Relaxed structures: Fm-3m Al(111) on P-3m1 La2O2S(01-11)

14 cells of Al(111) on 3 of La2O2S(01-11), with [1-43] along [10-1-1]; the film is strained by +1.1% and −2.9% in the plane and +0.9% along its normal. The learned potential PET-MAD placed the film on the substrate, for up to three pairs of terminations. DFT then relaxed up to 6 Å on each side of the interface, with the rest of the substrate held and the rest of the film rigid, and the same atoms of each slab alone.

The interface (Al84La36O36S18), relaxed in r2SCAN+rVV10:
174
Lattice="6.0636 7.7653 0 -6.0636 7.7653 0 0 0 44.8" pbc="T T F"
O -0.003 3.503 6.906
O -2.024 11.268 6.906
O 2.018 11.268 6.906
La -4.048 10.186 7.439
La -0.005 10.186 7.439
La 4.037 10.186 7.439
S -0.003 0.064 7.489
S -2.024 7.83 7.489
S 2.019 7.83 7.489
La -4.045 5.593 7.855
La -0.002 5.593 7.855
La 4.04 5.593 7.855
O -2.022 4.558 8.606
O 2.02 4.558 8.606
O -0.001 12.323 8.606
O -4.044 9.672 9.778
O -0.002 9.672 9.778
O 4.041 9.672 9.778
La -0.003 0.809 10.508
La -2.024 8.575 10.508
La 2.018 8.575 10.508
S -4.045 6.313 10.717
S -0.003 6.313 10.717
S 4.04 6.313 10.717
La -2.022 4.046 10.905
La 2.02 4.046 10.905
La -0.001 11.811 10.905
O 0 2.962 11.616
O -2.021 10.727 11.616
O 2.021 10.727 11.616
O 0 0.321 12.897
O -2.021 8.086 12.897
O 2.021 8.086 12.897
La -4.042 6.994 13.652
La 0 6.994 13.652
La 4.042 6.994 13.652
S -2.021 4.735 13.819
S 2.021 4.735 13.819
S 0 12.5 13.819
La 0 2.476 13.985
La -2.021 10.241 13.985
La 2.021 10.241 13.985
O -4.042 9.149 14.741
O 0 9.149 14.741
O 4.042 9.149 14.741
O -4.042 6.508 16.021
O 0 6.508 16.021
O 4.042 6.508 16.021
La -2.021 5.416 16.777
La 2.021 5.416 16.777
La 0 13.181 16.777
S 0 3.157 16.944
S -2.021 10.922 16.944
S 2.021 10.922 16.944
La -4.042 8.663 17.11
La 0 8.663 17.11
La 4.042 8.663 17.11
O -2.021 7.571 17.866
O 2.021 7.571 17.866
O 0 15.336 17.866
O -2.045 4.933 19.135
O 2.032 4.917 19.131
O 0.004 12.698 19.151
La -0.008 3.821 19.875
La -2.028 11.591 19.908
La 2.023 11.604 19.92
S -4.055 9.334 20.103
S -0.003 9.362 20.113
S 4.046 9.352 20.106
La -2.034 7.098 20.213
La 2.041 7.107 20.213
La -0.016 14.842 20.249
O -0.006 6.015 20.889
O -4.043 6.011 20.997
O 4.04 5.971 20.986
O -0.025 3.345 22.218
O -2.065 11.104 22.281
O 2.058 11.151 22.308
S 2.044 7.812 23.102
La -4.083 9.994 23.057
La 0.013 10.056 23.084
La 4.047 10.085 23.134
La 0.059 5.595 23.197
S -2 7.822 23.224
La 3.959 5.485 23.34
S 5.995 7.733 23.265
La -4.023 5.543 23.355
O -1.899 4.66 24.047
O -0.024 12.261 24.037
O 1.885 4.351 24.084
Al -1.841 7.829 25.734
Al 5.68 7.453 25.823
Al 1.471 4.095 25.885
Al -1.56 4.941 25.871
Al -0.014 12.292 25.882
Al -0.745 2.355 26.337
Al 3.017 8.397 26.252
Al -2.124 10.599 26.316
Al 0.694 6.707 26.393
Al -4.294 9.03 26.388
Al 0.344 9.4 26.4
Al 2.433 11.069 26.367
Al -3.994 6.243 26.507
Al 3.595 5.735 26.551
Al 0.756 2.51 28.65
Al -1.861 3.617 28.597
Al 0.325 5.218 28.637
Al -2.248 6.344 28.64
Al 4.662 8.558 28.601
Al -2.675 9.101 28.622
Al -0.558 10.821 28.636
Al 2.902 4.138 28.669
Al 2.485 6.942 28.719
Al -4.884 7.512 28.708
Al -0.139 8.004 28.699
Al 2.056 9.68 28.673
Al 1.599 12.448 28.704
Al -0.924 13.57 28.706
Al 0.183 1.009 31.019
Al -0.25 3.783 31.019
Al -2.848 4.892 31.019
Al 1.916 5.447 31.019
Al -0.683 6.556 31.019
Al 4.081 7.111 31.019
Al -3.281 7.665 31.019
Al 1.483 8.22 31.019
Al -1.116 9.329 31.019
Al 3.648 9.884 31.019
Al -3.715 10.439 31.019
Al 1.05 10.993 31.019
Al -1.549 12.103 31.019
Al 0.617 13.767 31.019
Al -0.827 2.303 33.337
Al 1.338 3.967 33.337
Al -1.26 5.077 33.337
Al 3.504 5.631 33.337
Al -3.859 6.186 33.337
Al 0.905 6.741 33.337
Al 5.67 7.295 33.337
Al -1.693 7.85 33.337
Al 3.071 8.405 33.337
Al -4.292 8.959 33.337
Al 0.472 9.514 33.337
Al -2.126 10.623 33.337
Al 2.638 11.178 33.337
Al 0.039 12.287 33.337
Al 0.781 2.459 35.648
Al -1.817 3.568 35.648
Al 2.947 4.123 35.648
Al 0.348 5.232 35.648
Al -2.25 6.342 35.648
Al 2.514 6.896 35.648
Al -4.849 7.451 35.648
Al -0.085 8.006 35.648
Al 4.679 8.56 35.648
Al -2.683 9.115 35.648
Al 2.081 9.67 35.648
Al -0.518 10.779 35.648
Al 1.648 12.443 35.648
Al -0.951 13.552 35.648
Al 0.215 0.96 37.98
Al -0.218 3.733 37.98
Al -2.817 4.843 37.98
Al 1.947 5.397 37.98
Al -0.651 6.507 37.98
Al 4.113 7.061 37.98
Al -3.25 7.616 37.98
Al 1.514 8.171 37.98
Al -1.085 9.28 37.98
Al 3.68 9.835 37.98
Al -3.683 10.389 37.98
Al 1.081 10.944 37.98
Al -1.518 12.053 37.98
Al 0.648 13.717 37.98

The strained slab of Fm-3m Al(111) alone (Al84), relaxed in r2SCAN+rVV10:
84
Lattice="6.0636 7.7653 0 -6.0636 7.7653 0 0 0 25.6" pbc="T T F"
Al -0.887 2.3 6.951
Al 1.279 3.964 6.951
Al -1.32 5.074 6.951
Al 3.444 5.628 6.951
Al -3.919 6.183 6.951
Al 0.845 6.737 6.951
Al 5.61 7.292 6.951
Al -1.753 7.847 6.951
Al 3.011 8.401 6.951
Al -4.352 8.956 6.951
Al 0.412 9.511 6.951
Al -2.186 10.62 6.951
Al 2.578 11.175 6.951
Al -0.021 12.284 6.951
Al 0.726 2.472 9.314
Al -1.872 3.582 9.314
Al 2.892 4.136 9.314
Al 0.293 5.246 9.314
Al -2.306 6.355 9.314
Al 2.459 6.91 9.314
Al -4.904 7.464 9.314
Al -0.14 8.019 9.314
Al 4.624 8.574 9.314
Al -2.739 9.128 9.314
Al 2.025 9.683 9.314
Al -0.573 10.792 9.314
Al 1.592 12.456 9.314
Al -1.006 13.566 9.314
Al 0.157 0.984 11.639
Al -0.276 3.757 11.639
Al -2.875 4.867 11.639
Al 1.89 5.421 11.639
Al -0.709 6.531 11.639
Al 4.055 7.085 11.639
Al -3.308 7.64 11.639
Al 1.456 8.194 11.639
Al -1.142 9.304 11.639
Al 3.622 9.858 11.639
Al -3.741 10.413 11.639
Al 1.023 10.968 11.639
Al -1.575 12.077 11.639
Al 0.59 13.741 11.639
Al -0.854 2.278 13.958
Al 1.312 3.942 13.958
Al -1.287 5.052 13.958
Al 3.478 5.606 13.958
Al -3.885 6.161 13.958
Al 0.879 6.715 13.958
Al 5.643 7.27 13.958
Al -1.72 7.825 13.958
Al 3.044 8.379 13.958
Al -4.318 8.934 13.958
Al 0.446 9.489 13.958
Al -2.153 10.598 13.958
Al 2.611 11.153 13.958
Al 0.013 12.262 13.958
Al 0.755 2.434 16.268
Al -1.844 3.543 16.268
Al 2.921 4.098 16.268
Al 0.322 5.207 16.268
Al -2.277 6.316 16.268
Al 2.487 6.871 16.268
Al -4.875 7.426 16.268
Al -0.111 7.98 16.268
Al 4.653 8.535 16.268
Al -2.71 9.09 16.268
Al 2.054 9.644 16.268
Al -0.544 10.754 16.268
Al 1.621 12.418 16.268
Al -0.977 13.527 16.268
Al 0.188 0.935 18.601
Al -0.245 3.708 18.601
Al -2.843 4.817 18.601
Al 1.921 5.372 18.601
Al -0.678 6.481 18.601
Al 4.086 7.036 18.601
Al -3.277 7.591 18.601
Al 1.488 8.145 18.601
Al -1.111 9.255 18.601
Al 3.653 9.809 18.601
Al -3.71 10.364 18.601
Al 1.055 10.919 18.601
Al -1.544 12.028 18.601
Al 0.622 13.692 18.601
